Relaxed structures from a DFT study of the reaction O-H* + AlMe3 → O-AlMe2* + CH4 (first ligand exchange) on hydroxylated α-Al2O3(0001), with 15.3 bridging OH per nm²

They can include metastable forms and reference structures, such as a clean host or a free molecule. Learned potentials proposed many of the starting structures, and made any amorphous part.

A slab (Al50C2H26O84), relaxed in r2SCAN+rVV10 with the first 35 atoms held:
162
Lattice="12.5758 0 0 -6.2879 10.891 0 0 0 22.5" pbc="T T F"
Al 0.001 0 6
Al 8.085 1.556 6
Al 3.594 3.112 6
Al -0.897 4.668 6
Al 7.187 6.224 6
Al 2.696 7.78 6
Al -1.796 9.335 6
O 11.002 0.59 6.137
O 1.299 1.069 6.137
O 3.871 1.453 6.137
O 6.511 2.146 6.137
O 9.383 2.625 6.137
O -0.621 3.009 6.137
O 2.019 3.702 6.137
O 4.892 4.181 6.137
O 7.464 4.565 6.137
O -2.472 5.258 6.137
O 0.401 5.737 6.137
O 2.972 6.121 6.137
O 5.612 6.814 6.137
O -4.091 7.293 6.137
O -1.519 7.677 6.137
O 1.121 8.369 6.137
O 3.994 8.848 6.137
O 6.565 9.233 6.137
O -3.37 9.925 6.137
O -0.498 10.404 6.137
O 2.074 10.789 6.137
Al 5.391 1.038 7.002
Al 0.899 2.594 7.002
Al 8.984 4.149 7.002
Al 4.492 5.705 7.002
Al 0.001 7.261 7.002
Al -4.491 8.817 7.002
Al 3.594 10.373 7.002
Al 2.695 0.519 7.283
Al 10.78 2.073 7.28
Al 6.29 3.63 7.281
Al 1.798 5.189 7.281
Al -2.696 6.743 7.278
Al 5.39 8.299 7.282
Al 0.9 9.854 7.28
O 4.275 0.068 8.284
O 6.788 0.558 8.277
O 9.598 0.931 8.277
O -0.213 1.621 8.278
O 2.298 2.121 8.289
O 5.108 2.491 8.286
O 7.868 3.174 8.281
O 10.378 3.669 8.271
O 0.62 4.046 8.284
O 3.38 4.728 8.284
O 5.89 5.221 8.281
O 8.697 5.599 8.276
O -1.12 6.29 8.271
O 1.4 6.784 8.277
O 4.207 7.152 8.278
O 6.971 7.845 8.278
O -3.093 8.34 8.276
O -0.285 8.713 8.279
O 2.476 9.399 8.278
O 4.994 9.894 8.275
O -4.773 10.271 8.279
Al -0.908 4.666 9.138
Al 7.189 6.223 9.148
Al 0.001 0 9.151
Al 8.088 1.549 9.152
Al 3.601 3.111 9.158
Al 2.698 7.782 9.162
Al -1.8 9.335 9.154
Al 5.39 1.032 9.614
Al 0.898 2.597 9.617
Al 8.976 4.144 9.611
Al 4.496 5.706 9.61
Al -0.011 7.275 9.599
Al -4.492 8.817 9.612
Al 3.592 10.365 9.613
O -0.634 3.229 10.442
O 0.186 5.641 10.435
O 8.361 0.113 10.463
O 11.19 0.475 10.462
O 1.119 0.971 10.472
O 3.867 1.679 10.468
O 6.699 2.027 10.465
O 9.195 2.514 10.464
O 2.222 3.614 10.502
O 4.7 4.083 10.502
O 7.461 4.784 10.465
O -2.296 5.141 10.461
O 2.971 6.319 10.458
O 5.807 6.7 10.454
O 8.303 7.185 10.462
O -1.525 7.899 10.459
O 1.305 8.235 10.475
O 3.801 8.735 10.455
O 6.567 9.46 10.458
O -3.184 9.812 10.469
O -0.679 10.293 10.47
Al 1.732 5.23 11.317
Al 2.699 0.51 11.395
Al 10.78 2.066 11.384
Al 6.306 3.618 11.383
Al -2.69 6.736 11.388
Al 5.389 8.304 11.373
Al 0.913 9.835 11.39
Al 12.556 0.02 11.726
Al 8.066 1.562 11.726
Al 3.581 3.112 11.741
Al -0.93 4.673 11.707
Al 7.166 6.251 11.717
Al -1.808 9.346 11.726
Al 2.661 7.748 11.763
O 0.641 4.187 12.485
O 4.261 7.33 12.511
O 6.947 0.427 12.613
H 4.832 0.588 12.648
O 9.609 1.094 12.562
O -0.421 1.546 12.621
O 2.455 2.004 12.628
H 0.327 2.166 12.633
O 5.138 2.628 12.553
O 7.665 3.093 12.625
O -2.046 3.55 12.602
O 6.032 5.111 12.61
O 8.702 5.764 12.566
O -1.312 6.193 12.615
O 6.771 7.77 12.616
O -2.935 8.215 12.61
H 7.526 8.38 12.646
O -0.265 8.854 12.562
O 2.272 9.294 12.63
O 5.137 9.786 12.598
O -4.764 10.437 12.567
O -2.213 10.869 12.627
H 8.424 3.701 12.651
H 4.216 5.101 12.706
O 1.679 6.541 12.676
H -0.556 6.803 12.656
H 3.045 9.885 12.653
O 3.357 4.625 12.841
H 7.341 0.137 13.44
H -1.679 3.28 13.447
H 0.727 4.347 13.437
H 6.416 4.833 13.446
H 4.439 7.488 13.438
H -2.553 7.937 13.445
H 5.486 9.486 13.441
H 9.793 1.314 13.474
H 2.822 1.716 13.467
H 5.337 2.808 13.471
H 8.869 6.017 13.474
H -0.076 9.072 13.475
H -4.601 10.664 13.482
Al 2.432 5.721 14.062
H 0.598 3.842 15.082
H 4.69 6.543 15.16
H 3.483 7.83 15.187
C 1.283 4.665 15.315
C 3.618 6.745 15.282
H 0.696 5.39 15.893
H 2 4.238 16.028
H 3.387 6.506 16.324

A slab (Al50C2H26O84), relaxed in r2SCAN+rVV10 with the first 35 atoms held:
162
Lattice="12.5758 0 0 -6.2879 10.891 0 0 0 22.5" pbc="T T F"
Al 0.001 0 6
Al 8.085 1.556 6
Al 3.594 3.112 6
Al -0.897 4.668 6
Al 7.187 6.224 6
Al 2.696 7.78 6
Al -1.796 9.335 6
O 11.002 0.59 6.137
O 1.299 1.069 6.137
O 3.871 1.453 6.137
O 6.511 2.146 6.137
O 9.383 2.625 6.137
O -0.621 3.009 6.137
O 2.019 3.702 6.137
O 4.892 4.181 6.137
O 7.464 4.565 6.137
O -2.472 5.258 6.137
O 0.401 5.737 6.137
O 2.972 6.121 6.137
O 5.612 6.814 6.137
O -4.091 7.293 6.137
O -1.519 7.677 6.137
O 1.121 8.369 6.137
O 3.994 8.848 6.137
O 6.565 9.233 6.137
O -3.37 9.925 6.137
O -0.498 10.404 6.137
O 2.074 10.789 6.137
Al 5.391 1.038 7.002
Al 0.899 2.594 7.002
Al 8.984 4.149 7.002
Al 4.492 5.705 7.002
Al 0.001 7.261 7.002
Al -4.491 8.817 7.002
Al 3.594 10.373 7.002
Al 2.694 0.52 7.28
Al 10.781 2.076 7.284
Al 6.288 3.631 7.281
Al 1.796 5.184 7.283
Al -2.694 6.741 7.281
Al 5.393 8.299 7.28
Al 0.898 9.855 7.277
O 4.273 0.066 8.273
O 6.792 0.557 8.279
O 9.595 0.928 8.286
O -0.218 1.624 8.282
O 2.296 2.118 8.279
O 5.106 2.487 8.281
O 7.869 3.174 8.282
O 10.383 3.669 8.282
O 0.615 4.048 8.282
O 3.379 4.732 8.278
O 5.892 5.224 8.273
O 8.701 5.598 8.277
O -1.112 6.288 8.283
O 1.396 6.786 8.278
O 4.21 7.158 8.277
O 6.972 7.844 8.277
O -3.093 8.338 8.272
O -0.281 8.713 8.278
O 2.479 9.401 8.277
O 4.991 9.894 8.283
O -4.777 10.268 8.277
Al 7.189 6.218 9.148
Al 2.697 7.779 9.124
Al -1.799 9.334 9.136
Al 0.005 0.005 9.156
Al 8.084 1.555 9.153
Al 3.587 3.115 9.157
Al -0.894 4.668 9.16
Al 5.379 1.048 9.603
Al 0.902 2.605 9.624
Al 8.985 4.143 9.614
Al 4.493 5.695 9.612
Al -0.001 7.257 9.618
Al -4.498 8.814 9.608
Al 3.597 10.371 9.615
O 2.957 6.327 10.441
O 5.811 6.695 10.446
O -0.698 10.307 10.444
O 8.368 0.089 10.491
O 11.184 0.475 10.477
O 1.107 0.963 10.466
O 3.863 1.675 10.46
O 6.702 2.016 10.473
O 9.2 2.506 10.469
O -0.617 3.236 10.477
O 2.198 3.6 10.484
O 4.714 4.069 10.462
O 7.466 4.777 10.464
O -2.286 5.141 10.467
O 0.218 5.642 10.486
O 8.303 7.183 10.459
O -1.525 7.902 10.453
O 1.316 8.279 10.472
O 3.799 8.743 10.474
O 6.562 9.456 10.462
O -3.195 9.815 10.456
Al 0.858 9.855 11.345
Al 2.686 0.52 11.389
Al 10.788 2.072 11.4
Al 6.293 3.617 11.392
Al -2.694 6.737 11.386
Al 5.412 8.292 11.381
Al 1.794 5.213 11.486
Al 12.545 0.014 11.735
Al 8.08 1.561 11.731
Al 3.569 3.131 11.72
Al -0.916 4.69 11.731
Al 7.168 6.233 11.719
Al 2.712 7.721 11.651
Al -1.843 9.354 11.695
O 4.272 7.292 12.477
O -0.287 8.904 12.533
O 6.977 0.395 12.605
H 4.797 0.617 12.64
O 9.612 1.091 12.589
O -0.419 1.54 12.634
O 2.437 1.997 12.599
O 5.115 2.634 12.564
O 7.663 3.078 12.632
O -2.044 3.554 12.615
O 0.61 4.253 12.624
O 3.185 4.631 12.633
O 6.048 5.099 12.61
O 8.71 5.761 12.564
O -1.328 6.216 12.623
H -0.57 6.824 12.636
O 6.781 7.761 12.616
O -2.948 8.225 12.6
H 7.543 8.364 12.644
O 5.128 9.766 12.62
O -4.773 10.429 12.565
O -2.224 10.87 12.616
H 0.341 2.146 12.67
H 8.415 3.694 12.662
H 3.918 5.264 12.681
O 1.622 6.713 12.688
O 2.29 9.148 12.846
H 3.08 9.723 12.93
H -1.643 3.285 13.445
H 6.435 4.828 13.446
H 4.435 7.347 13.419
H -2.568 7.961 13.442
H -0.261 9.219 13.439
H 5.52 9.448 13.438
H 7.315 0.15 13.468
H 9.768 1.402 13.48
H 2.789 1.74 13.454
H 5.264 2.911 13.468
H 0.768 4.627 13.493
H 8.877 6.014 13.472
H -4.596 10.658 13.477
Al 1.787 7.74 14.12
H -0.705 7.614 14.929
H 3.805 6.433 15.149
H 4.161 8.157 15.237
C 3.351 7.419 15.31
C 0.206 8.123 15.261
H -0.052 9.184 15.39
H 0.414 7.766 16.274
H 3.042 7.439 16.36

A slab (Al50C2H26O84), relaxed in r2SCAN+rVV10 with the first 35 atoms held:
162
Lattice="12.5758 0 0 -6.2879 10.891 0 0 0 22.5" pbc="T T F"
Al 0.001 0 6
Al 8.085 1.556 6
Al 3.594 3.112 6
Al -0.897 4.668 6
Al 7.187 6.224 6
Al 2.696 7.78 6
Al -1.796 9.335 6
O 11.002 0.59 6.137
O 1.299 1.069 6.137
O 3.871 1.453 6.137
O 6.511 2.146 6.137
O 9.383 2.625 6.137
O -0.621 3.009 6.137
O 2.019 3.702 6.137
O 4.892 4.181 6.137
O 7.464 4.565 6.137
O -2.472 5.258 6.137
O 0.401 5.737 6.137
O 2.972 6.121 6.137
O 5.612 6.814 6.137
O -4.091 7.293 6.137
O -1.519 7.677 6.137
O 1.121 8.369 6.137
O 3.994 8.848 6.137
O 6.565 9.233 6.137
O -3.37 9.925 6.137
O -0.498 10.404 6.137
O 2.074 10.788 6.137
Al 5.39 1.038 7.002
Al 0.899 2.594 7.002
Al 8.984 4.149 7.002
Al 4.492 5.705 7.002
Al 0.001 7.261 7.002
Al -4.49 8.817 7.002
Al 3.594 10.373 7.002
Al 2.695 0.519 7.283
Al 10.78 2.073 7.28
Al 6.29 3.63 7.281
Al 1.798 5.189 7.281
Al -2.695 6.743 7.278
Al 5.39 8.299 7.282
Al 0.9 9.854 7.28
O 4.275 0.068 8.284
O 6.788 0.558 8.277
O 9.598 0.931 8.277
O -0.212 1.621 8.278
O 2.298 2.122 8.289
O 5.108 2.491 8.286
O 7.868 3.174 8.281
O 10.378 3.669 8.271
O 0.62 4.046 8.284
O 3.38 4.728 8.285
O 5.889 5.221 8.281
O 8.697 5.599 8.277
O -1.119 6.29 8.271
O 1.4 6.784 8.278
O 4.207 7.152 8.279
O 6.972 7.845 8.277
O -3.092 8.34 8.277
O -0.285 8.713 8.28
O 2.476 9.399 8.279
O 4.994 9.894 8.275
O -4.773 10.271 8.279
Al -0.906 4.666 9.137
Al 7.189 6.223 9.149
Al 0.001 0 9.151
Al 8.088 1.549 9.151
Al 3.601 3.112 9.158
Al 2.698 7.782 9.163
Al -1.798 9.335 9.154
Al 5.391 1.032 9.614
Al 0.899 2.597 9.617
Al 8.976 4.144 9.61
Al 4.495 5.706 9.61
Al -0.01 7.274 9.6
Al -4.491 8.817 9.611
Al 3.592 10.366 9.613
O -0.634 3.228 10.441
O 0.189 5.64 10.437
O 8.361 0.114 10.463
O 11.19 0.476 10.462
O 1.119 0.971 10.472
O 3.867 1.678 10.468
O 6.698 2.027 10.465
O 9.196 2.514 10.464
O 2.22 3.613 10.504
O 4.698 4.083 10.502
O 7.461 4.784 10.465
O -2.296 5.141 10.461
O 2.97 6.32 10.459
O 5.808 6.7 10.452
O 8.304 7.185 10.462
O -1.525 7.899 10.459
O 1.305 8.236 10.476
O 3.8 8.736 10.454
O 6.568 9.461 10.457
O -3.184 9.811 10.469
O -0.679 10.293 10.469
Al 1.736 5.23 11.325
Al 2.699 0.509 11.394
Al 10.78 2.066 11.384
Al 6.305 3.619 11.383
Al -2.69 6.736 11.388
Al 5.39 8.305 11.372
Al 0.913 9.836 11.391
Al 12.557 0.021 11.726
Al 8.066 1.564 11.725
Al 3.579 3.11 11.74
Al -0.931 4.672 11.703
Al 7.166 6.25 11.717
Al -1.808 9.346 11.726
Al 2.662 7.75 11.764
O 0.638 4.184 12.487
O 4.262 7.333 12.508
O 6.945 0.428 12.613
H 4.834 0.586 12.646
O 9.608 1.095 12.563
O -0.421 1.544 12.621
O 2.457 2 12.631
H 0.325 2.166 12.638
O 5.136 2.63 12.554
O 7.664 3.093 12.625
O -2.044 3.549 12.604
O 6.031 5.111 12.609
O 8.702 5.763 12.567
O -1.31 6.191 12.616
O 6.771 7.77 12.616
O -2.934 8.214 12.61
H 7.526 8.381 12.647
O -0.265 8.854 12.563
O 2.273 9.297 12.63
O 5.137 9.786 12.597
O -4.764 10.436 12.567
O -2.212 10.869 12.628
H 8.422 3.702 12.652
H 4.203 5.103 12.704
O 1.685 6.545 12.683
H -0.555 6.802 12.655
H 3.044 9.889 12.653
O 3.346 4.624 12.837
H 7.339 0.14 13.44
H -1.667 3.277 13.444
H 0.697 4.374 13.432
H 6.414 4.834 13.446
H 4.445 7.482 13.435
H -2.551 7.935 13.445
H 5.482 9.488 13.441
H 9.788 1.325 13.474
H 2.84 1.702 13.46
H 5.336 2.81 13.472
H 8.866 6.019 13.474
H -0.08 9.075 13.475
H -4.604 10.669 13.481
Al 2.435 5.726 14.075
H 4.761 6.502 15.074
H 1.237 3.603 15.185
H 0.12 4.966 15.174
H 3.552 7.775 15.246
C 1.181 4.697 15.256
C 3.697 6.687 15.273
H 1.462 4.941 16.284
H 3.532 6.393 16.313

A slab (Al50C2H26O84), relaxed in r2SCAN+rVV10 with the first 35 atoms held:
162
Lattice="12.5758 0 0 -6.2879 10.891 0 0 0 22.5" pbc="T T F"
Al 0.001 0 6
Al 8.085 1.556 6
Al 3.594 3.112 6
Al -0.897 4.668 6
Al 7.187 6.224 6
Al 2.696 7.78 6
Al -1.796 9.335 6
O 11.002 0.59 6.137
O 1.299 1.069 6.137
O 3.871 1.453 6.137
O 6.511 2.146 6.137
O 9.383 2.625 6.137
O -0.621 3.009 6.137
O 2.019 3.702 6.137
O 4.892 4.181 6.137
O 7.464 4.565 6.137
O -2.472 5.258 6.137
O 0.401 5.737 6.137
O 2.972 6.121 6.137
O 5.612 6.814 6.137
O -4.091 7.293 6.137
O -1.519 7.677 6.137
O 1.121 8.369 6.137
O 3.994 8.848 6.137
O 6.565 9.233 6.137
O -3.37 9.925 6.137
O -0.498 10.404 6.137
O 2.074 10.788 6.137
Al 5.39 1.038 7.002
Al 0.899 2.594 7.002
Al 8.984 4.149 7.002
Al 4.492 5.705 7.002
Al 0.001 7.261 7.002
Al -4.49 8.817 7.002
Al 3.594 10.373 7.002
Al 2.694 0.52 7.28
Al 10.781 2.076 7.285
Al 6.289 3.631 7.28
Al 1.797 5.185 7.283
Al -2.694 6.741 7.281
Al 5.393 8.299 7.28
Al 0.898 9.855 7.277
O 4.273 0.066 8.273
O 6.792 0.558 8.279
O 9.595 0.929 8.286
O -0.218 1.624 8.283
O 2.296 2.118 8.28
O 5.106 2.488 8.281
O 7.87 3.174 8.282
O 10.384 3.669 8.283
O 0.615 4.048 8.282
O 3.379 4.733 8.278
O 5.892 5.224 8.273
O 8.701 5.598 8.277
O -1.111 6.288 8.283
O 1.397 6.786 8.278
O 4.21 7.157 8.277
O 6.972 7.844 8.277
O -3.093 8.338 8.273
O -0.28 8.713 8.278
O 2.479 9.401 8.277
O 4.992 9.894 8.283
O -4.777 10.269 8.277
Al 7.19 6.218 9.149
Al 2.697 7.778 9.124
Al -1.798 9.334 9.136
Al 0.005 0.005 9.156
Al 8.084 1.555 9.154
Al 3.588 3.115 9.157
Al -0.893 4.668 9.16
Al 5.38 1.048 9.604
Al 0.902 2.605 9.625
Al 8.985 4.144 9.614
Al 4.494 5.696 9.611
Al 0 7.257 9.618
Al -4.497 8.814 9.608
Al 3.597 10.372 9.615
O 2.957 6.328 10.441
O 5.811 6.695 10.447
O -0.697 10.306 10.444
O 8.367 0.09 10.491
O 11.185 0.476 10.476
O 1.107 0.964 10.467
O 3.864 1.676 10.46
O 6.702 2.016 10.472
O 9.2 2.506 10.47
O -0.617 3.236 10.478
O 2.199 3.6 10.485
O 4.714 4.069 10.462
O 7.467 4.777 10.464
O -2.286 5.141 10.468
O 0.218 5.642 10.487
O 8.304 7.183 10.46
O -1.525 7.903 10.453
O 1.315 8.278 10.471
O 3.799 8.744 10.474
O 6.563 9.456 10.462
O -3.195 9.816 10.457
Al 0.859 9.854 11.347
Al 2.686 0.521 11.389
Al 10.788 2.072 11.4
Al 6.294 3.617 11.392
Al -2.694 6.737 11.385
Al 5.413 8.293 11.381
Al 1.794 5.214 11.487
Al 12.546 0.015 11.735
Al 8.08 1.561 11.731
Al 3.569 3.132 11.721
Al -0.916 4.69 11.732
Al 7.169 6.233 11.719
Al 2.713 7.721 11.65
Al -1.843 9.355 11.695
O 4.272 7.294 12.478
O -0.288 8.903 12.533
O 6.974 0.397 12.604
H 4.799 0.617 12.639
O 9.613 1.088 12.587
O -0.419 1.54 12.635
O 2.438 1.997 12.6
O 5.115 2.636 12.564
O 7.663 3.078 12.633
O -2.045 3.554 12.615
O 0.611 4.253 12.625
O 3.186 4.633 12.633
O 6.048 5.099 12.61
O 8.71 5.762 12.565
O -1.328 6.216 12.623
H -0.571 6.824 12.636
O 6.781 7.762 12.616
O -2.948 8.225 12.6
H 7.544 8.364 12.644
O 5.129 9.766 12.619
O -4.772 10.43 12.565
O -2.223 10.871 12.616
H 0.341 2.145 12.672
H 8.416 3.693 12.663
H 3.918 5.266 12.682
O 1.624 6.715 12.69
O 2.286 9.152 12.839
H 3.073 9.73 12.923
H -1.646 3.283 13.446
H 6.437 4.827 13.445
H 4.434 7.353 13.42
H -2.567 7.961 13.442
H -0.263 9.216 13.44
H 5.52 9.448 13.437
H 7.304 0.156 13.471
H 9.775 1.381 13.484
H 2.793 1.738 13.453
H 5.264 2.911 13.469
H 0.769 4.626 13.494
H 8.877 6.015 13.472
H -4.597 10.661 13.477
Al 1.784 7.747 14.119
H -0.701 7.593 14.932
H 3.852 6.499 15.147
H 4.129 8.238 15.24
C 3.354 7.463 15.309
C 0.2 8.123 15.259
H -0.078 9.181 15.375
H 0.416 7.783 16.276
H 3.042 7.464 16.358

A slab (Al50C2H26O84), relaxed in r2SCAN+rVV10 with the first 35 atoms held:
162
Lattice="12.5758 0 0 -6.2879 10.891 0 0 0 22.5" pbc="T T F"
Al 0.001 0 6
Al 8.085 1.556 6
Al 3.594 3.112 6
Al -0.897 4.668 6
Al 7.187 6.224 6
Al 2.696 7.78 6
Al -1.796 9.335 6
O 11.002 0.59 6.137
O 1.299 1.069 6.137
O 3.871 1.453 6.137
O 6.511 2.146 6.137
O 9.383 2.625 6.137
O -0.621 3.009 6.137
O 2.019 3.702 6.137
O 4.892 4.181 6.137
O 7.464 4.565 6.137
O -2.472 5.258 6.137
O 0.401 5.737 6.137
O 2.972 6.121 6.137
O 5.612 6.814 6.137
O -4.091 7.293 6.137
O -1.519 7.677 6.137
O 1.121 8.369 6.137
O 3.994 8.848 6.137
O 6.565 9.233 6.137
O -3.37 9.925 6.137
O -0.498 10.404 6.137
O 2.074 10.789 6.137
Al 5.391 1.038 7.002
Al 0.899 2.594 7.002
Al 8.984 4.149 7.002
Al 4.492 5.705 7.002
Al 0.001 7.261 7.002
Al -4.491 8.817 7.002
Al 3.594 10.373 7.002
Al 2.694 0.517 7.282
Al 10.779 2.073 7.281
Al 6.291 3.63 7.281
Al 1.797 5.19 7.279
Al -2.694 6.743 7.278
Al 5.39 8.298 7.281
Al 0.9 9.854 7.281
O 4.273 0.071 8.286
O 6.786 0.56 8.279
O 9.599 0.932 8.279
O -0.213 1.619 8.28
O 2.296 2.117 8.288
O 5.105 2.491 8.287
O 7.87 3.173 8.282
O 10.383 3.667 8.277
O 0.617 4.043 8.284
O 3.38 4.728 8.279
O 5.892 5.22 8.279
O 8.701 5.597 8.278
O -1.12 6.292 8.27
O 1.4 6.786 8.274
O 4.211 7.154 8.275
O 6.974 7.842 8.278
O -3.093 8.341 8.276
O -0.287 8.717 8.278
O 2.477 9.402 8.277
O 4.993 9.893 8.275
O -4.775 10.27 8.28
Al 3.596 3.114 9.149
Al -0.905 4.671 9.145
Al 7.194 6.219 9.15
Al 8.089 1.55 9.154
Al 2.699 7.784 9.164
Al -1.8 9.336 9.155
Al 6.286 10.887 9.15
Al 5.389 1.036 9.616
Al 0.895 2.592 9.609
Al 8.985 4.142 9.616
Al 4.502 5.709 9.603
Al -0.01 7.282 9.6
Al -4.492 8.809 9.611
Al 3.588 10.364 9.616
O 0.19 5.643 10.425
O 2.977 6.33 10.437
O 5.815 6.692 10.449
O 8.358 0.119 10.462
O 11.187 0.47 10.47
O 1.107 0.967 10.479
O 3.858 1.683 10.477
O 6.694 2.033 10.47
O 9.202 2.515 10.474
O -0.617 3.215 10.467
O 2.217 3.613 10.486
O 4.7 4.085 10.495
O 7.466 4.78 10.466
O -2.282 5.131 10.468
O 8.312 7.18 10.464
O -1.525 7.905 10.458
O 1.304 8.249 10.467
O 3.8 8.734 10.455
O 6.561 9.447 10.457
O -3.189 9.812 10.467
O -0.687 10.3 10.472
Al 1.756 5.262 11.293
Al 2.686 0.508 11.378
Al 10.786 2.062 11.402
Al 6.304 3.623 11.393
Al -2.673 6.731 11.39
Al 5.382 8.275 11.379
Al 0.907 9.844 11.393
Al 8.067 1.568 11.729
Al 3.588 3.133 11.719
Al -0.892 4.666 11.723
Al 7.179 6.239 11.719
Al -1.816 9.358 11.732
Al 6.247 10.859 11.722
Al 2.652 7.762 11.773
O 0.709 4.287 12.528
O 4.247 7.302 12.497
O 4.045 0.005 12.622
O 6.935 0.441 12.607
O 9.605 1.098 12.569
O 2.385 2.061 12.62
O 5.111 2.642 12.57
O 7.662 3.093 12.63
H 1.065 3.396 12.611
O -1.992 3.538 12.624
O 6.037 5.109 12.606
O 8.72 5.755 12.566
O -1.289 6.194 12.605
O 1.629 6.581 12.639
O 6.775 7.755 12.616
O -2.931 8.215 12.616
H 7.532 8.361 12.639
O -0.273 8.878 12.562
O 2.267 9.311 12.629
O 5.119 9.743 12.593
O -4.765 10.443 12.554
H 4.806 0.611 12.652
O -0.456 1.454 12.674
H 8.409 3.714 12.66
H 4.079 5.188 12.706
H -0.522 6.79 12.65
H 3.037 9.904 12.654
H 0.381 1.909 12.806
O 3.265 4.638 12.784
H 7.306 0.156 13.446
H 4.399 7.384 13.439
H -2.538 7.931 13.446
H 9.783 1.322 13.482
H 2.729 1.785 13.476
H 5.295 2.858 13.484
H -1.626 3.304 13.481
H 6.4 4.85 13.456
H 8.885 5.998 13.476
H -0.063 9.045 13.48
H 5.433 9.452 13.452
H -4.561 10.549 13.481
Al 2.172 5.624 14.052
H 1.062 3.54 15.144
H -0.067 4.873 15.078
H 4.544 6.338 15.052
H 3.413 7.693 15.128
C 3.488 6.599 15.211
C 0.981 4.626 15.281
H 1.172 4.828 16.339
H 3.29 6.373 16.263
